Relaxed point defects in Sb3O4F7 (P21/m)

Each is one defect in a periodic cell, named by the atoms that it adds and removes. Nearby atoms may have rearranged, and its site needn't be the most stable one. Unless it was free, the lattice is the bulk crystal's, which may come from another functional.

One interstitial O atom (F56O33Sb24, charge -2), loosely relaxed in r2SCAN+rVV10:
113
Lattice="2.4086 7.8293 -6.3021 2.4086 -7.8293 -6.3021 -11.9765 0 -6.3052" pbc="T T T"
O -6.104 -0.895 -17.129
Sb -6.562 1.309 -16.573
O -7.314 2.934 -15.787
F -4.988 0.99 -15.616
F -7.544 -2.881 -15.262
F -7.681 0.485 -15.283
F -3.093 -0.957 -14.707
F -6.116 -0.947 -13.901
O -8.775 -4.897 -13.676
F -5.996 2.932 -13.707
Sb -1.585 -0.974 -13.623
O -8.844 2.938 -13.621
O -8.88 -1.006 -13.547
O -1.863 -2.934 -13.236
O -1.871 0.983 -13.206
F -4.524 -2.846 -12.88
Sb -7.105 -4.894 -12.709
F -4.56 0.979 -12.745
Sb 2.567 0.986 -12.687
F -4.562 4.892 -12.746
Sb -7.301 -1.073 -12.459
F -0.151 -0.98 -12.426
Sb -7.343 2.934 -12.432
O -7.406 -6.814 -12.225
O -7.403 -2.974 -12.23
O -7.575 0.957 -12.094
O -7.574 4.912 -12.091
O -2.829 -0.979 -11.954
O -2.844 2.938 -11.943
F -5.495 -4.896 -11.681
O 4.175 1.039 -11.703
Sb -3.174 -2.942 -11.6
Sb -3.141 0.974 -11.544
Sb -3.142 4.901 -11.545
F 1.323 -2.968 -11.252
F -5.801 -0.935 -11.302
F -5.8 6.805 -11.303
F 1.397 0.865 -11.235
F -5.918 2.935 -11.179
O -8.047 -4.893 -11.035
O -8.513 -1.066 -10.83
O -8.567 2.935 -10.802
F -1.683 -2.961 -10.486
Sb -8.815 0.88 -10.46
F -1.624 0.973 -10.47
F -1.626 4.905 -10.469
Sb -8.816 4.989 -10.458
Sb -8.974 -3.269 -10.269
F 2.352 2.941 -10.156
F -4.327 -6.834 -10.142
F -4.325 -2.954 -10.138
F -4.264 0.979 -10.058
F -4.265 4.896 -10.059
F 2.687 -1.119 -10.039
F 0.168 -4.892 -9.548
F 0.135 -0.963 -9.505
F -7.311 0.94 -9.354
F -0.024 2.939 -9.357
F -7.4 -2.947 -9.313
F -7.314 4.927 -9.35
F -10.092 -2.443 -8.98
F -9.95 0.922 -8.96
F -2.864 -4.894 -8.781
F -2.86 -1.01 -8.801
F -2.845 2.937 -8.817
F -2.859 6.888 -8.799
Sb 1.699 -4.894 -8.477
Sb 1.684 -0.984 -8.458
F -5.499 -4.893 -8.396
F -5.503 -1.004 -8.41
F -5.496 2.939 -8.429
Sb 1.614 2.936 -8.439
O 1.325 -2.941 -8.104
O 1.326 0.977 -8.078
O 1.326 4.897 -8.077
F -8.47 2.934 -7.957
F -8.528 -1.015 -7.597
F -1.344 0.968 -7.563
F -1.344 4.905 -7.563
F -1.333 -6.827 -7.538
F -1.332 -2.957 -7.541
Sb -3.995 -4.893 -7.302
Sb -3.997 -0.982 -7.324
Sb -3.987 2.937 -7.346
O -11.291 -0.95 -7.243
O -4.28 -2.938 -6.904
O -4.277 0.978 -6.94
O 0.388 -4.892 -6.829
O 0.378 -0.986 -6.807
O 0.374 2.937 -6.765
O 0.377 6.859 -6.806
F -6.936 0.89 -6.582
Sb 0.158 -2.941 -6.385
Sb 0.118 0.967 -6.374
Sb 0.118 4.907 -6.374
Sb -9.711 -0.887 -6.155
F -2.564 -4.892 -6.094
F -2.563 -0.972 -6.127
F -2.56 2.934 -6.142
O -5.242 -0.976 -5.656
O -5.254 2.937 -5.706
O 1.763 -2.994 -5.398
Sb -5.586 0.987 -5.302
O 1.661 0.994 -5.313
O 1.661 4.88 -5.313
F -1.016 -2.814 -4.937
F -1.085 1.014 -4.949
F -4.093 1.005 -4.191
F 0.279 -0.838 -3.735
F 0.353 2.937 -3.728
F -2.274 -0.994 -3.202
Sb -0.725 -0.973 -2.155
O -1.086 0.984 -1.803

One interstitial O atom (F56O33Sb24, charge -1, atomic moments summing to 0.9 μB), loosely relaxed in r2SCAN+rVV10:
113
Lattice="2.4086 7.8293 -6.3021 2.4086 -7.8293 -6.3021 -11.9765 0 -6.3052" pbc="T T T"
O -6.116 -0.931 -17.134
Sb -6.46 1.139 -16.675
O -7.235 2.938 -16.034
F -4.989 0.916 -15.555
F -7.567 -2.916 -15.257
F -7.635 0.556 -15.308
F -3.097 -0.96 -14.706
F -6.128 -1.028 -13.927
O -8.688 2.936 -13.851
F -6.02 2.934 -13.786
O -8.868 -1.031 -13.578
Sb -1.586 -0.974 -13.624
O -8.842 -4.894 -13.546
O -1.871 -2.935 -13.238
O -1.87 0.981 -13.202
F -4.538 -2.856 -12.847
F -4.568 0.981 -12.732
Sb 2.549 0.986 -12.68
F -4.57 4.892 -12.731
Sb -7.161 -4.893 -12.638
Sb -7.309 -1.026 -12.486
Sb -7.337 2.935 -12.479
F -0.145 -0.994 -12.431
O -7.496 -6.835 -12.122
O -7.497 -2.952 -12.126
O -7.596 0.966 -12.111
O -7.596 4.904 -12.109
O -2.829 -0.978 -11.954
O -2.84 2.937 -11.942
F -5.537 -4.893 -11.669
O 4.17 1.037 -11.714
Sb -3.157 -2.94 -11.591
Sb -3.133 0.975 -11.54
Sb -3.135 4.898 -11.54
F -5.833 -0.937 -11.313
F -5.834 6.807 -11.309
F 1.339 -2.985 -11.232
F 1.409 0.885 -11.207
F -5.937 2.935 -11.214
O -8.603 2.935 -10.862
O -7.917 -4.892 -10.823
O -8.524 -1.027 -10.836
F -1.663 -2.962 -10.484
Sb -8.84 0.92 -10.456
F -1.621 0.971 -10.461
Sb -8.842 4.95 -10.455
F -1.624 4.904 -10.46
Sb -8.869 -3.092 -10.373
F -4.316 -6.834 -10.136
F -4.317 -2.952 -10.136
F -4.269 0.975 -10.063
F 2.44 2.936 -10.104
F -4.27 4.898 -10.063
F 2.702 -1.108 -10.022
F 0.19 -4.891 -9.568
F 0.128 -0.953 -9.518
F -7.332 0.984 -9.366
F -0.004 2.939 -9.388
F -7.335 4.884 -9.363
F -7.396 -2.87 -9.256
F -10.041 -2.507 -9.004
F -9.973 0.954 -8.956
F -2.859 -4.893 -8.779
F -2.858 -1.008 -8.797
F -2.857 2.936 -8.821
F -2.859 6.886 -8.799
Sb 1.681 -4.893 -8.45
Sb 1.664 -0.985 -8.462
F -5.499 -4.894 -8.395
F -5.505 -1.001 -8.406
F -5.511 2.936 -8.43
Sb 1.602 2.936 -8.433
O 1.314 -2.94 -8.099
O 1.331 0.976 -8.064
O 1.333 4.898 -8.063
F -8.551 2.93 -7.901
F -8.535 -0.934 -7.619
F -1.346 0.989 -7.569
F -1.345 4.884 -7.572
F -1.348 -6.838 -7.526
F -1.348 -2.943 -7.529
Sb -3.993 -4.893 -7.302
Sb -3.996 -0.983 -7.322
O -11.278 -0.925 -7.272
Sb -3.999 2.935 -7.35
O -4.279 -2.938 -6.9
O -4.281 0.977 -6.937
O 0.367 -4.892 -6.825
O 0.373 -0.985 -6.805
O 0.373 6.86 -6.805
O 0.413 2.937 -6.747
F -6.948 0.898 -6.543
Sb 0.139 -2.94 -6.379
Sb 0.102 0.961 -6.374
Sb 0.101 4.913 -6.376
Sb -9.718 -0.933 -6.179
F -2.558 -4.893 -6.096
F -2.556 -0.961 -6.128
F -2.566 2.935 -6.149
O -5.239 -0.978 -5.653
O -5.261 2.936 -5.702
O 1.758 -2.992 -5.409
Sb -5.566 0.983 -5.29
O 1.669 0.974 -5.339
O 1.668 4.901 -5.339
F -1.003 -2.839 -4.907
F -1.069 1.032 -4.929
F -4.069 1.005 -4.185
F 0.292 -0.851 -3.72
F 0.405 2.936 -3.65
F -2.281 -1.003 -3.214
Sb -0.745 -0.971 -2.159
O -1.096 0.985 -1.797

One interstitial Sb atom (F56O32Sb25, charge +5), loosely relaxed in r2SCAN+rVV10:
113
Lattice="2.4086 7.8293 -6.3021 2.4086 -7.8293 -6.3021 -11.9765 0 -6.3052" pbc="T T T"
O -5.97 -0.906 -16.885
Sb -6.445 1.004 -16.758
F -4.791 1.598 -15.488
F -7.325 1.085 -15.122
F -7.672 -2.917 -15.032
F -3.015 -0.749 -14.897
Sb -4.318 2.929 -14.056
F -6.263 -0.902 -13.975
Sb -1.5 -0.987 -13.845
F -6.218 2.924 -13.84
O -8.705 2.93 -13.72
O -8.901 -4.896 -13.476
O -1.642 1.141 -13.356
O -8.992 -1.126 -13.325
F -4.397 1.147 -13.167
F -4.59 -2.837 -12.891
F -0.091 -0.912 -12.62
Sb 2.525 0.983 -12.617
Sb -7.263 -4.901 -12.538
Sb -7.331 -0.958 -12.44
O -2.774 -0.886 -12.21
Sb -7.595 2.93 -12.231
O -3.153 2.928 -12.249
O -7.506 -6.847 -11.967
O -7.509 -2.952 -11.97
O -7.702 0.971 -11.93
F -0.287 2.927 -11.896
O -7.704 4.889 -11.931
Sb -3.107 -2.938 -11.766
Sb -2.83 0.995 -11.685
Sb -2.824 4.859 -11.686
F -5.808 -4.898 -11.358
F -5.781 -0.876 -11.408
O 3.959 0.869 -11.422
F -5.897 2.932 -11.443
F -5.778 6.732 -11.405
F 1.256 0.932 -11.273
F 1.314 -2.909 -11.079
O -8.587 -4.9 -10.859
F -1.581 -2.865 -10.712
O -8.799 2.93 -10.669
O -8.381 -1.064 -10.585
Sb -8.855 -2.974 -10.463
F -4.213 0.973 -10.457
F -1.463 1.089 -10.464
F -1.451 4.772 -10.471
F -4.205 4.887 -10.457
F -4.208 -6.901 -10.267
F -4.212 -2.916 -10.267
Sb -8.964 0.889 -10.237
Sb -8.963 4.972 -10.237
F 2.6 2.927 -9.895
F 2.858 -0.872 -9.745
F 0.12 -4.903 -9.473
F 0.195 -0.937 -9.545
F 0.013 2.931 -9.295
F -2.725 -4.908 -9.231
F -7.186 -3.58 -9.187
F -7.419 1.033 -9.226
F -7.417 4.827 -9.228
F -2.746 -0.965 -8.999
F -2.818 2.93 -8.979
F -2.748 6.808 -8.994
F -9.714 -3.056 -8.817
F -10.083 0.953 -8.733
F -5.065 -4.916 -8.613
F -5.424 -1.225 -8.605
F -5.46 2.932 -8.641
Sb 1.647 -4.902 -8.417
Sb 1.615 -0.962 -8.35
Sb 1.58 2.929 -8.314
O 1.238 -2.954 -8.013
O 1.337 0.972 -7.885
O 1.339 4.886 -7.882
F -8.671 -1.061 -7.67
F -8.564 2.93 -7.722
Sb -3.911 -0.99 -7.551
F -1.51 -6.334 -7.493
F -1.513 -3.473 -7.495
F -1.336 1.049 -7.487
Sb -3.979 2.927 -7.523
F -1.335 4.805 -7.487
Sb -3.022 -4.905 -7.413
O -4.303 0.931 -7.152
O -4.055 -3.121 -7.062
O -4.299 4.922 -7.144
O -11.398 -0.845 -7.019
F -6.81 -3.123 -6.863
O 0.211 -1.031 -6.809
O 0.212 6.888 -6.807
O 0.445 -4.901 -6.664
F -7.003 0.865 -6.589
O 0.492 2.929 -6.537
Sb 0.113 -2.955 -6.318
F -2.505 -1.065 -6.322
Sb 0.056 0.958 -6.24
F -2.626 2.924 -6.235
Sb 0.055 4.9 -6.238
Sb -9.736 -1.01 -6.134
O -5.185 -1.091 -5.917
O -5.273 2.926 -5.889
Sb -5.517 0.961 -5.468
O 1.606 0.671 -5.164
O 1.602 5.189 -5.158
O 1.538 -2.841 -5.11
F -1.158 -2.901 -4.977
F -1.09 0.94 -4.776
F -3.988 0.886 -4.418
F 0.385 2.931 -3.604
F 0.456 -1.103 -3.437
F -2.206 -1.036 -3.242
Sb -0.789 -1.01 -2.045
O -1.168 0.981 -1.711

One interstitial Sb atom (F56O32Sb25, charge +3), loosely relaxed in r2SCAN+rVV10:
113
Lattice="2.4086 7.8293 -6.3021 2.4086 -7.8293 -6.3021 -11.9765 0 -6.3052" pbc="T T T"
O -6.107 -0.965 -17.152
Sb -6.307 0.979 -16.684
F -4.845 0.854 -15.549
F -7.592 -2.932 -15.28
F -7.506 0.986 -15.238
F -3.186 -1 -14.62
F -6.129 -0.964 -13.994
F -6.147 2.933 -13.981
O -8.821 -1.116 -13.563
Sb -1.658 -0.96 -13.574
O -8.859 2.931 -13.568
O -8.738 -4.887 -13.395
O -1.919 -2.933 -13.149
O -2.044 1.003 -13.137
F -4.694 -2.895 -12.883
Sb 2.753 0.954 -12.717
F -4.63 0.986 -12.615
F -4.63 4.881 -12.616
Sb -7.244 -0.974 -12.507
Sb -7.288 2.933 -12.513
Sb -7.111 -4.896 -12.394
F -0.196 -0.879 -12.42
O -7.554 0.971 -12.101
O -7.555 4.895 -12.101
O -7.423 -6.85 -12.014
O -7.421 -2.942 -12.012
O -2.871 -1.012 -11.865
O -2.949 2.934 -11.766
Sb -3.314 -2.939 -11.639
O 4.208 1.255 -11.592
Sb -3.225 0.921 -11.383
F 1.409 1.075 -11.443
Sb -3.226 4.947 -11.383
F -5.58 -4.894 -11.3
F -5.795 -0.935 -11.317
F -5.857 2.933 -11.297
F -5.796 6.801 -11.315
F 1.451 -2.914 -11.242
O -8.514 -0.997 -10.849
O -8.531 2.934 -10.835
O -8.263 -4.896 -10.68
Sb -8.83 0.973 -10.461
Sb -8.83 4.895 -10.46
F -1.845 -3.183 -10.38
Sb -8.717 -2.939 -10.381
F -1.661 0.942 -10.391
F -1.662 4.93 -10.391
F -4.421 -6.988 -10.156
F -4.422 -2.801 -10.158
F 2.893 -0.854 -10.045
F 2.839 2.937 -9.99
F -4.337 0.928 -9.896
F -4.338 4.941 -9.897
F 0.528 -4.894 -9.744
F 0.273 -1.062 -9.617
F 0.214 2.935 -9.623
F -7.356 0.965 -9.334
F -7.354 4.901 -9.335
F -7.257 -2.819 -9.245
F -3.648 -4.893 -9.009
F -10.003 0.971 -8.981
F -9.914 -2.944 -8.933
Sb -1.418 -4.894 -8.807
F -2.851 2.936 -8.75
F -2.924 -1.102 -8.741
F -2.921 6.972 -8.74
Sb 2.024 -4.896 -8.472
Sb 1.781 -0.951 -8.532
Sb 1.703 2.934 -8.506
F -5.533 2.937 -8.411
F -6.067 -4.896 -8.267
F -5.597 -0.965 -8.321
O 1.492 -2.978 -8.158
O 1.371 0.967 -8.134
O 1.372 4.901 -8.133
F -1.133 -6.833 -7.751
F -1.135 -2.957 -7.757
F -8.534 -0.998 -7.69
F -8.515 2.932 -7.657
F -1.337 0.913 -7.563
F -1.336 4.962 -7.562
Sb -4.523 -4.896 -7.271
Sb -4.071 -1 -7.274
O -11.227 -0.848 -7.263
Sb -4.036 2.934 -7.318
O 0.352 -4.895 -7.062
O 0.461 -1.013 -6.886
O -4.334 0.973 -6.851
O 0.388 2.934 -6.875
O 0.465 6.882 -6.884
F -2.64 -4.899 -6.783
O -4.452 -2.965 -6.834
F -7.109 0.937 -6.578
Sb 0.344 -2.914 -6.418
Sb 0.158 0.975 -6.438
Sb 0.159 4.894 -6.438
Sb -9.653 -0.99 -6.205
F -2.609 -1.076 -6.12
F -2.646 2.931 -6.061
O -5.389 2.935 -5.699
O -5.284 -0.949 -5.567
O 1.714 0.912 -5.388
O 1.713 4.953 -5.385
O 1.795 -3.212 -5.287
Sb -5.725 0.98 -5.337
F -1.005 -3.038 -5.15
F -0.956 0.956 -4.94
F -4.254 1.221 -4.083
F 0.481 -1.113 -3.745
F 0.625 2.934 -3.737
F -2.137 -0.895 -3.312
Sb -0.627 -1.01 -2.23
O -0.914 1.017 -1.853

One interstitial Sb atom (F56O32Sb25, charge +4, atomic moments summing to 0.9 μB), loosely relaxed in r2SCAN+rVV10:
113
Lattice="2.4086 7.8293 -6.3021 2.4086 -7.8293 -6.3021 -11.9765 0 -6.3052" pbc="T T T"
O -5.993 -0.928 -16.916
Sb -6.45 0.989 -16.735
F -4.865 1.399 -15.531
F -7.439 1.05 -15.157
F -7.663 -2.924 -15.062
F -2.987 -0.771 -14.874
F -6.264 -0.899 -13.981
Sb -4.313 2.928 -14.049
F -6.34 2.927 -13.894
Sb -1.475 -0.971 -13.811
O -8.782 2.92 -13.71
O -8.893 -4.905 -13.49
O -8.989 -1.096 -13.364
O -1.646 1.115 -13.33
F -4.365 1.068 -13.045
F -4.568 -2.843 -12.877
F -0.071 -0.93 -12.576
Sb 2.514 0.983 -12.618
Sb -7.283 -4.902 -12.507
Sb -7.339 -0.966 -12.452
Sb -7.579 2.927 -12.295
O -2.742 -0.907 -12.168
O -3.059 2.928 -12.171
O -7.528 -6.857 -11.984
O -7.532 -2.947 -11.987
O -7.695 0.974 -11.953
O -7.705 4.88 -11.961
F -0.246 2.927 -11.93
Sb -3.079 -2.932 -11.759
Sb -2.853 0.985 -11.644
Sb -2.852 4.872 -11.644
O 3.992 0.85 -11.476
F -5.878 2.931 -11.492
F -5.795 -0.888 -11.408
F -5.797 6.732 -11.414
F -5.843 -4.9 -11.303
F 1.288 0.917 -11.231
F 1.302 -2.926 -11.105
O -8.59 -4.902 -10.836
F -1.546 -2.894 -10.712
O -8.783 2.927 -10.706
O -8.401 -1.047 -10.612
F -1.439 1.046 -10.468
F -1.439 4.807 -10.468
Sb -8.86 -2.964 -10.433
F -4.186 0.93 -10.361
F -4.183 4.926 -10.359
F -4.176 -6.885 -10.251
F -4.176 -2.92 -10.253
Sb -8.96 0.895 -10.271
Sb -8.961 4.96 -10.272
F 2.581 2.929 -9.921
F 2.827 -0.905 -9.782
F 0.129 -4.899 -9.483
F 0.172 -0.965 -9.55
F -0.02 2.931 -9.334
F -7.42 4.811 -9.252
F -2.588 -4.903 -9.197
F -7.274 -3.374 -9.229
F -7.423 1.044 -9.246
F -2.807 2.926 -8.976
F -9.845 -3.019 -8.852
F -2.712 -1.002 -8.949
F -2.708 6.863 -8.948
F -10.077 0.957 -8.764
F -4.925 -4.9 -8.607
F -5.396 -1.207 -8.57
F -5.45 2.931 -8.641
Sb 1.647 -4.902 -8.414
Sb 1.604 -0.97 -8.369
Sb 1.549 2.928 -8.351
O 1.239 -2.955 -8.019
O 1.301 0.97 -7.925
O 1.307 4.886 -7.92
F -8.677 -1.067 -7.684
F -8.558 2.929 -7.673
F -1.506 -6.386 -7.462
F -1.505 -3.417 -7.465
Sb -3.885 -1.002 -7.508
F -1.357 1.04 -7.504
Sb -3.97 2.928 -7.521
F -1.355 4.813 -7.508
Sb -3.102 -4.901 -7.428
O -11.401 -0.873 -7.063
O -4.281 0.935 -7.142
O -4.276 4.921 -7.14
O -4.052 -3.088 -7.026
O 0.205 -1.031 -6.821
O 0.202 6.886 -6.822
O 0.443 -4.902 -6.667
F -6.772 -3.041 -6.743
F -6.979 0.87 -6.572
O 0.45 2.928 -6.577
Sb 0.105 -2.956 -6.316
F -2.478 -1.041 -6.275
Sb 0.045 0.951 -6.263
Sb 0.043 4.904 -6.263
Sb -9.751 -1.008 -6.153
F -2.612 2.925 -6.236
O -5.149 -1.065 -5.864
O -5.26 2.929 -5.889
Sb -5.489 0.961 -5.455
O 1.575 -2.823 -5.164
O 1.601 0.69 -5.194
O 1.591 5.168 -5.184
F -1.124 -2.887 -4.933
F -1.099 0.954 -4.799
F -3.953 0.922 -4.412
F 0.381 2.93 -3.607
F 0.416 -1.065 -3.482
F -2.24 -1.015 -3.249
Sb -0.808 -1.004 -2.069
O -1.175 0.981 -1.721

F in place of one Sb atom (F57O32Sb23, charge +2, atomic moments summing to 3.4 μB), loosely relaxed in r2SCAN+rVV10:
112
Lattice="2.4086 7.8293 -6.3021 2.4086 -7.8293 -6.3021 -11.9765 0 -6.3052" pbc="T T T"
O -6.377 -1.052 -17.357
F -5.789 1.013 -16.107
F -7.547 -2.9 -15.315
F -4.62 0.935 -15.336
F -3.14 -0.976 -14.62
F -8.106 0.27 -14.549
F -6.157 2.793 -14.06
F -6.028 -0.987 -13.861
O -8.689 -0.82 -13.792
O -8.81 -4.64 -13.681
Sb -1.597 -0.975 -13.58
O -8.837 2.865 -13.567
O -1.884 -2.926 -13.168
O -1.887 0.982 -13.163
Sb 2.516 0.994 -12.821
F -4.598 4.91 -12.697
Sb -7.291 -4.926 -12.571
F -4.603 -2.907 -12.626
F -4.578 0.934 -12.638
Sb -7.229 2.931 -12.554
F -0.085 -0.952 -12.464
Sb -7.037 -0.974 -12.316
O -7.49 -2.882 -12.104
O -7.505 4.87 -12.123
O -7.477 0.953 -12.043
O -2.79 -0.976 -11.868
O -2.853 2.943 -11.922
O 4.225 0.981 -11.645
Sb -3.105 -2.939 -11.486
Sb -3.099 0.989 -11.476
Sb -3.14 4.902 -11.513
F 1.417 -2.95 -11.279
F 1.488 0.994 -11.271
F -5.813 2.931 -11.335
F -6.05 -5.023 -11.185
F -6.068 7.007 -11.192
O -8.802 -4.826 -11.139
F -5.66 -0.975 -11.079
O -8.504 2.922 -10.862
O -8.422 -0.972 -10.796
Sb -8.855 -2.902 -10.501
Sb -8.849 0.991 -10.466
Sb -8.788 4.846 -10.474
F -1.588 -2.995 -10.417
F -1.581 1.041 -10.408
F -1.628 4.903 -10.432
F -4.292 -6.842 -10.061
F -4.311 4.947 -10.064
F -4.255 -3.008 -10.02
F 2.664 -1.003 -10.034
F -4.243 1.026 -10.004
F 2.919 2.794 -9.963
F -0.031 -0.96 -9.718
F 0.157 -4.918 -9.577
F 0.255 2.945 -9.641
F -7.403 -3.143 -9.375
F -7.308 5.016 -9.371
F -7.423 0.997 -9.279
F -10.052 -2.96 -9.06
F -10.068 1.014 -9.036
F -2.882 -4.922 -8.764
F -2.894 -0.986 -8.786
F -2.886 2.99 -8.785
F -2.901 6.877 -8.779
Sb 1.444 -0.953 -8.619
Sb 1.691 -4.858 -8.545
Sb 1.724 2.939 -8.509
F -5.535 -4.894 -8.36
F -5.556 -1.002 -8.375
F -5.55 2.973 -8.396
O 1.306 -2.886 -8.173
O 1.296 0.972 -8.157
O 1.349 4.9 -8.159
F -1.321 -6.81 -7.694
F -8.514 -1.093 -7.661
F -8.486 3.053 -7.667
F -1.356 -2.986 -7.585
F -1.353 1.017 -7.564
F -1.32 4.936 -7.642
O -11.212 -1.1 -7.436
Sb -4.017 -4.887 -7.288
Sb -4.033 -0.976 -7.308
Sb -4.035 2.943 -7.318
O -4.294 -2.934 -6.876
O 0.329 -0.963 -6.913
O -4.324 0.983 -6.912
O 0.433 2.952 -6.852
O 0.49 -4.878 -6.814
O 0.458 6.883 -6.844
Sb 0.126 4.907 -6.467
Sb 0.103 -2.922 -6.432
F -7.035 0.982 -6.39
Sb 0.114 1.015 -6.412
Sb -9.737 -0.963 -6.261
F -2.548 -0.975 -6.153
O -10.024 0.979 -6.245
F -2.539 -4.908 -6.127
F -2.566 2.942 -6.148
O -5.265 -0.97 -5.633
O -5.28 2.94 -5.649
O 1.757 -2.695 -5.51
O 1.758 0.853 -5.467
O 1.731 4.914 -5.414
Sb -5.555 0.986 -5.229
F -0.937 -3.006 -4.893
F -0.965 1.027 -4.895
F -4.031 0.997 -4.165
F 0.369 -0.97 -3.786
F 0.413 2.983 -3.744
F -2.27 -0.907 -3.284
Sb -0.729 -0.979 -2.261
O -0.96 1.004 -1.801

F in place of one Sb atom (F57O32Sb23, charge +4, atomic moments summing to 1.7 μB), loosely relaxed in r2SCAN+rVV10:
112
Lattice="2.4086 7.8293 -6.3021 2.4086 -7.8293 -6.3021 -11.9765 0 -6.3052" pbc="T T T"
O -7.486 0.928 -17.688
F -5.982 -1.153 -17.084
O -7.311 1.685 -16.781
F -4.873 1.33 -16.018
F -4.196 0.238 -15.403
F -6.903 -2.813 -15.295
F -3.137 -1.422 -14.724
F -8.158 0.32 -14.481
F -6.346 2.56 -14.154
F -6.053 -0.934 -13.783
Sb -1.6 -1.053 -13.737
O -8.677 -0.811 -13.745
O -2.017 0.893 -13.46
O -8.973 -5.131 -13.27
O -9.005 3.026 -13.297
Sb 1.763 0.989 -13.143
F -4.471 -2.893 -12.769
F 0.065 -0.509 -12.759
F 0.067 2.335 -12.782
F -4.588 0.885 -12.665
Sb -7.254 2.824 -12.555
Sb -7.244 -4.868 -12.433
Sb -7.114 -0.998 -12.274
O -7.452 -6.869 -12.244
O -7.656 -2.891 -12.158
O -2.716 2.852 -12.068
O -7.538 4.86 -12.14
O -2.671 -1.029 -11.995
O -7.549 0.929 -11.972
Sb -3.019 -3.016 -11.582
Sb -3.043 0.915 -11.601
Sb -3.038 4.838 -11.65
F -5.754 2.939 -11.469
F -5.727 -4.849 -11.358
F -5.825 6.813 -11.388
F 1.075 -2.812 -11.345
F 1.774 0.98 -11.293
F -5.744 -1.032 -11.042
O -8.639 -0.993 -10.865
Sb -9.004 4.782 -10.79
O -8.339 -4.83 -10.712
F -1.432 0.959 -10.673
O -8.391 2.937 -10.733
F -1.543 -3.057 -10.462
F -1.56 4.835 -10.528
Sb -8.886 -2.94 -10.364
Sb -8.886 0.963 -10.348
F -4.139 -6.881 -10.184
F -4.24 4.788 -10.232
F -4.197 -2.967 -10.143
F -4.109 0.958 -10.078
F 2.519 -1.04 -9.861
F 2.785 2.851 -9.717
F 0.27 -4.788 -9.564
F 0.141 2.909 -9.484
F -7.305 -2.821 -9.397
F -0.139 -1.051 -9.427
F -7.391 0.907 -9.259
F -2.861 -4.832 -8.911
F -2.753 -1.03 -8.881
F -10.042 0.939 -8.865
F -2.755 2.873 -8.88
F -2.938 6.728 -8.948
F -9.937 -3.021 -8.804
F -1.493 -6.898 -8.459
F -5.575 -4.864 -8.542
F -5.433 -1.164 -8.486
F -5.428 3.062 -8.519
Sb 1.377 -1.001 -8.39
Sb 1.647 -4.928 -8.33
Sb 1.57 2.936 -8.305
O 1.271 4.922 -7.952
O 1.423 -2.94 -7.859
O 1.249 0.948 -7.943
F -8.591 -1.059 -7.827
F -8.677 2.963 -7.71
F -1.481 4.924 -7.732
Sb -4.052 -4.977 -7.497
F -1.305 -2.942 -7.533
F -1.359 0.87 -7.46
Sb -3.914 -1.047 -7.43
Sb -3.925 2.886 -7.435
O -4.308 0.924 -7.123
O -4.117 -3.052 -6.96
O -11.406 -0.957 -7.013
O -4.076 4.864 -6.879
O 0.182 6.939 -6.856
O 0.234 -4.985 -6.81
O 0.254 2.964 -6.721
F -6.871 -3.035 -6.575
O 0.431 -1.012 -6.591
F -7.024 0.916 -6.506
Sb -0.132 4.945 -6.451
Sb -9.636 -0.98 -6.302
Sb 0.049 -3.006 -6.249
F -2.518 -1.017 -6.177
Sb 0.039 0.993 -6.235
F -2.499 2.835 -6.21
O -5.196 -1.048 -5.791
O -5.212 2.887 -5.802
Sb -5.491 0.921 -5.424
O 1.669 1.153 -5.263
O 1.575 -3.212 -5.154
O 1.283 5.081 -5.137
F -1.139 -3.065 -4.825
F -0.999 0.995 -4.694
F -3.891 0.937 -4.484
F 0.454 -1.052 -3.481
F 0.536 3.108 -3.382
F -2.197 -1.026 -3.302
Sb -0.805 -0.952 -2.079
O -1.221 0.976 -1.733
